Relaxed structures from a DFT study of the step N2H4(g) → N2H3* + H* (at two bonded surface atoms (bare Al and bare N)) on clean AlN(10-10)

They can include metastable forms, forms that only their symmetry keeps from distorting, and reference structures, such as a clean host or a free molecule. Many lattices were held, and may come from another functional. Learned potentials proposed many of the starting structures, and made any amorphous part.

A slab (48 Al, 20 H and 50 N atoms), relaxed in r2SCAN+rVV10 with the first 48 atoms held:
118
Lattice="12.4152 0 0 0 9.9456 0 0 0 20" pbc="T T F"
H 0 4.48 4.75
H 3.104 4.48 4.75
H 6.208 4.48 4.75
H 9.311 4.48 4.75
H 0 9.453 4.75
H 3.104 9.453 4.75
H 6.208 9.453 4.75
H 9.311 9.453 4.75
H 0 2.213 5.292
H 3.104 2.213 5.292
H 6.208 2.213 5.292
H 9.311 2.213 5.292
H 0 7.186 5.292
H 3.104 7.186 5.292
H 6.208 7.186 5.292
H 9.311 7.186 5.292
Al 0 0 6.251
Al 3.104 0 6.251
Al 6.208 0 6.251
Al 9.311 0 6.251
N 0 1.898 6.251
N 3.104 1.898 6.251
N 6.208 1.898 6.251
N 9.311 1.898 6.251
Al 0 4.973 6.251
Al 3.104 4.973 6.251
Al 6.208 4.973 6.251
Al 9.311 4.973 6.251
N 0 6.871 6.251
N 3.104 6.871 6.251
N 6.208 6.871 6.251
N 9.311 6.871 6.251
Al 1.552 2.486 7.147
Al 4.656 2.486 7.147
Al 7.76 2.486 7.147
Al 10.863 2.486 7.147
N 1.552 4.385 7.147
N 4.656 4.385 7.147
N 7.76 4.385 7.147
N 10.863 4.385 7.147
Al 1.552 7.459 7.147
Al 4.656 7.459 7.147
Al 7.76 7.459 7.147
Al 10.863 7.459 7.147
N 1.552 9.357 7.147
N 4.656 9.357 7.147
N 7.76 9.357 7.147
N 10.863 9.357 7.147
N 1.548 1.877 8.912
N 4.657 1.875 8.913
N 7.748 1.884 8.943
N 10.872 1.881 8.942
Al 1.546 4.932 8.941
Al 4.658 4.941 8.932
Al 7.759 4.93 8.946
N 1.548 6.842 8.923
N 4.663 6.848 8.923
N 7.758 6.844 8.929
N 10.863 6.846 8.928
Al 1.548 9.92 8.938
Al 4.654 9.919 8.938
Al 7.762 9.92 8.947
Al 10.867 4.931 8.952
Al 10.868 9.917 8.951
Al 0.028 2.475 9.838
Al 3.101 2.479 9.789
Al 6.175 2.465 9.834
Al 9.313 2.48 9.802
N 0.003 4.363 9.843
N 3.117 4.373 9.818
N 6.194 4.36 9.846
N 9.307 4.367 9.845
Al 0 7.456 9.794
Al 3.101 7.45 9.772
Al 6.211 7.466 9.784
Al 9.313 7.455 9.792
N 0.005 9.344 9.847
N 3.1 9.325 9.811
N 6.208 9.349 9.839
N 9.312 9.341 9.841
N 3.088 1.869 11.522
N 9.31 1.86 11.641
Al 3.051 4.92 11.635
N 0.003 6.824 11.622
N 3.115 6.817 11.607
N 6.203 6.821 11.627
N 9.309 6.827 11.628
Al 3.095 9.93 11.645
N 0.037 1.865 11.684
N 6.165 1.879 11.684
Al 0.019 4.913 11.715
Al 6.241 4.925 11.661
Al 9.316 4.926 11.716
Al 0.012 9.914 11.724
Al 6.207 9.926 11.709
Al 9.316 9.904 11.714
Al 4.65 7.608 12.209
Al 7.746 2.594 12.275
Al 10.879 2.597 12.274
Al 1.56 7.557 12.255
Al 7.759 7.576 12.26
Al 10.869 7.567 12.261
N 4.641 9.342 12.447
Al 4.547 2.418 12.529
Al 1.629 2.558 12.465
N 4.65 4.329 12.461
N 1.568 4.359 12.484
N 7.753 4.351 12.491
N 10.867 4.35 12.484
N 1.574 9.309 12.487
N 7.755 9.324 12.477
N 10.869 9.316 12.483
H 4.596 4.582 13.451
H 2.196 0.807 14.12
N 2.38 1.821 14.184
N 3.828 2.099 14.242
H 4.231 1.397 14.852
H 1.957 2.177 15.039

A slab (48 Al, 20 H and 50 N atoms), relaxed in rev-vdW-DF2 with the first 48 atoms held:
118
Lattice="12.4152 0 0 0 9.9456 0 0 0 20" pbc="T T F"
H 0 4.48 4.75
H 3.104 4.48 4.75
H 6.208 4.48 4.75
H 9.311 4.48 4.75
H 0 9.453 4.75
H 3.104 9.453 4.75
H 6.208 9.453 4.75
H 9.311 9.453 4.75
H 0 2.213 5.292
H 3.104 2.213 5.292
H 6.208 2.213 5.292
H 9.311 2.213 5.292
H 0 7.186 5.292
H 3.104 7.186 5.292
H 6.208 7.186 5.292
H 9.311 7.186 5.292
Al 0 0 6.251
Al 3.104 0 6.251
Al 6.208 0 6.251
Al 9.311 0 6.251
N 0 1.898 6.251
N 3.104 1.898 6.251
N 6.208 1.898 6.251
N 9.311 1.898 6.251
Al 0 4.973 6.251
Al 3.104 4.973 6.251
Al 6.208 4.973 6.251
Al 9.311 4.973 6.251
N 0 6.871 6.251
N 3.104 6.871 6.251
N 6.208 6.871 6.251
N 9.311 6.871 6.251
Al 1.552 2.486 7.147
Al 4.656 2.486 7.147
Al 7.76 2.486 7.147
Al 10.863 2.486 7.147
N 1.552 4.385 7.147
N 4.656 4.385 7.147
N 7.76 4.385 7.147
N 10.863 4.385 7.147
Al 1.552 7.459 7.147
Al 4.656 7.459 7.147
Al 7.76 7.459 7.147
Al 10.863 7.459 7.147
N 1.552 9.357 7.147
N 4.656 9.357 7.147
N 7.76 9.357 7.147
N 10.863 9.357 7.147
N 1.547 1.878 8.924
N 4.657 1.876 8.924
Al 4.658 4.937 8.946
N 1.547 6.842 8.934
N 4.664 6.848 8.934
N 7.759 6.844 8.94
N 10.863 6.847 8.938
N 7.748 1.885 8.954
N 10.873 1.882 8.953
Al 1.546 4.929 8.956
Al 7.758 4.926 8.962
Al 10.867 4.927 8.967
Al 1.548 9.917 8.952
Al 4.655 9.915 8.952
Al 7.763 9.917 8.961
Al 10.868 9.914 8.966
Al 3.101 2.474 9.816
Al 9.313 2.477 9.83
N 3.116 4.372 9.848
Al 3.101 7.446 9.799
Al 0 7.453 9.822
Al 6.211 7.461 9.812
Al 9.313 7.451 9.821
N 3.1 9.327 9.841
Al 0.026 2.471 9.866
Al 6.177 2.461 9.863
N 0.003 4.364 9.875
N 6.194 4.36 9.877
N 9.307 4.369 9.878
N 0.005 9.346 9.879
N 9.313 9.343 9.873
N 6.208 9.35 9.869
N 3.087 1.87 11.563
N 3.116 6.81 11.641
N 0.039 1.863 11.722
N 6.163 1.877 11.721
N 9.31 1.856 11.677
Al 3.053 4.909 11.677
Al 6.239 4.916 11.704
N 0.003 6.819 11.657
N 6.204 6.816 11.663
N 9.309 6.824 11.665
Al 3.094 9.926 11.684
Al 6.208 9.921 11.748
Al 0.019 4.907 11.757
Al 9.316 4.921 11.759
Al 0.013 9.907 11.766
Al 9.317 9.898 11.756
Al 7.746 2.585 12.338
Al 10.879 2.589 12.337
Al 1.562 7.545 12.317
Al 4.65 7.601 12.266
Al 7.758 7.568 12.324
Al 10.869 7.558 12.325
Al 1.626 2.553 12.524
N 4.649 4.322 12.526
N 1.568 4.363 12.55
N 10.867 4.351 12.549
N 4.641 9.343 12.507
N 7.755 9.325 12.541
N 10.87 9.317 12.549
Al 4.548 2.404 12.592
N 7.753 4.351 12.556
N 1.576 9.306 12.552
H 4.596 4.587 13.522
H 2.182 0.768 14.169
N 2.377 1.791 14.249
N 3.828 2.067 14.312
H 4.24 1.343 14.906
H 1.943 2.142 15.113

A slab (48 Al, 20 H and 50 N atoms), relaxed in PBEsol with the first 48 atoms held:
118
Lattice="12.4152 0 0 0 9.9456 0 0 0 20" pbc="T T F"
H 0 4.48 4.75
H 3.104 4.48 4.75
H 6.208 4.48 4.75
H 9.311 4.48 4.75
H 0 9.453 4.75
H 3.104 9.453 4.75
H 6.208 9.453 4.75
H 9.311 9.453 4.75
H 0 2.213 5.292
H 3.104 2.213 5.292
H 6.208 2.213 5.292
H 9.311 2.213 5.292
H 0 7.186 5.292
H 3.104 7.186 5.292
H 6.208 7.186 5.292
H 9.311 7.186 5.292
Al 0 0 6.251
Al 3.104 0 6.251
Al 6.208 0 6.251
Al 9.311 0 6.251
N 0 1.898 6.251
N 3.104 1.898 6.251
N 6.208 1.898 6.251
N 9.311 1.898 6.251
Al 0 4.973 6.251
Al 3.104 4.973 6.251
Al 6.208 4.973 6.251
Al 9.311 4.973 6.251
N 0 6.871 6.251
N 3.104 6.871 6.251
N 6.208 6.871 6.251
N 9.311 6.871 6.251
Al 1.552 2.486 7.147
Al 4.656 2.486 7.147
Al 7.76 2.486 7.147
Al 10.863 2.486 7.147
N 1.552 4.385 7.147
N 4.656 4.385 7.147
N 7.76 4.385 7.147
N 10.863 4.385 7.147
Al 1.552 7.459 7.147
Al 4.656 7.459 7.147
Al 7.76 7.459 7.147
Al 10.863 7.459 7.147
N 1.552 9.357 7.147
N 4.656 9.357 7.147
N 7.76 9.357 7.147
N 10.863 9.357 7.147
N 1.547 1.877 8.917
N 4.657 1.874 8.918
N 7.747 1.885 8.95
N 10.874 1.882 8.948
Al 4.659 4.938 8.941
N 1.547 6.842 8.928
N 4.664 6.847 8.929
N 7.759 6.843 8.934
N 10.864 6.846 8.933
Al 1.548 9.917 8.947
Al 4.654 9.915 8.948
Al 1.546 4.929 8.951
Al 7.758 4.925 8.957
Al 10.867 4.927 8.961
Al 7.762 9.917 8.956
Al 10.869 9.915 8.96
Al 3.1 2.478 9.801
Al 9.313 2.478 9.818
N 3.117 4.374 9.836
Al 3.101 7.445 9.788
Al 0 7.454 9.81
Al 6.212 7.462 9.801
Al 9.313 7.452 9.808
N 3.1 9.324 9.831
Al 0.028 2.472 9.855
Al 6.175 2.462 9.853
N 0.003 4.364 9.864
N 6.193 4.36 9.867
N 9.307 4.369 9.866
N 0.007 9.346 9.869
N 6.208 9.35 9.859
N 9.313 9.342 9.86
N 3.084 1.87 11.54
N 0.004 6.822 11.642
N 3.115 6.812 11.627
N 6.203 6.816 11.648
N 9.309 6.825 11.647
N 0.039 1.865 11.706
N 6.162 1.879 11.706
N 9.31 1.857 11.66
Al 0.019 4.908 11.74
Al 3.053 4.909 11.662
Al 6.238 4.915 11.691
Al 9.315 4.921 11.741
Al 3.095 9.928 11.667
Al 6.209 9.923 11.733
Al 9.317 9.899 11.738
Al 0.013 9.91 11.75
Al 4.651 7.611 12.231
Al 7.746 2.594 12.301
Al 10.879 2.599 12.299
Al 1.562 7.557 12.283
Al 7.758 7.577 12.285
Al 10.869 7.568 12.287
Al 1.627 2.558 12.498
N 4.649 4.321 12.508
N 1.567 4.366 12.533
N 7.754 4.355 12.54
N 10.867 4.356 12.531
N 1.578 9.315 12.543
N 4.642 9.35 12.493
N 7.756 9.329 12.524
N 10.87 9.322 12.531
Al 4.542 2.403 12.566
H 4.589 4.574 13.506
H 2.178 0.743 14.059
N 2.376 1.767 14.198
N 3.805 2.055 14.271
H 4.229 1.333 14.861
H 1.929 2.078 15.071
